Relaxed surfaces of ZrScC2 (R-3m)

Miller indices refer to the conventional cell with roughly a = 3.3 Å, c = 16.2 Å. A slab's termination, or an adsorbate's site, needn't be the most stable one. Unless it was free, the lattice is the bulk crystal's, which may come from another functional.

A (10-14) slab with H added as an adsorbate (C16HSc8Zr8), relaxed in r2SCAN with the first 16 atoms held:
33
Lattice="-6.6491 0 0 -3.3246 -6.6373 0 0 0 22.0776" pbc="T T F"
Sc -8.311 -4.98 6.31
Sc -4.987 -4.98 6.31
C -6.649 -3.292 6.289
C -3.325 -3.292 6.289
Zr -4.987 -1.681 6.32
Zr -1.662 -1.681 6.32
C -6.649 -0.053 6.3
C -3.325 -0.053 6.3
Zr -6.649 -6.636 8.623
Zr -3.325 -6.636 8.623
C -8.311 -5.006 8.633
C -4.987 -5.006 8.633
Sc -6.649 -3.321 8.631
Sc -3.325 -3.321 8.631
C -4.987 -1.638 8.565
C -1.662 -1.638 8.565
C -6.648 -6.612 10.949
C -3.325 -6.612 10.949
Zr -8.311 -4.977 10.949
Zr -4.987 -4.983 10.946
Sc -4.987 -1.657 10.939
C -6.653 -3.33 11.024
C -3.32 -3.33 11.024
Sc -1.662 -1.644 10.975
Sc -9.953 -6.62 13.242
Sc -6.67 -6.62 13.242
Zr -6.622 -3.331 13.242
Zr -3.352 -3.331 13.242
C -8.311 -4.919 13.276
C -4.987 -4.931 13.286
C -4.987 -1.69 13.288
C -1.662 -1.639 13.372
H -1.662 -1.452 14.484
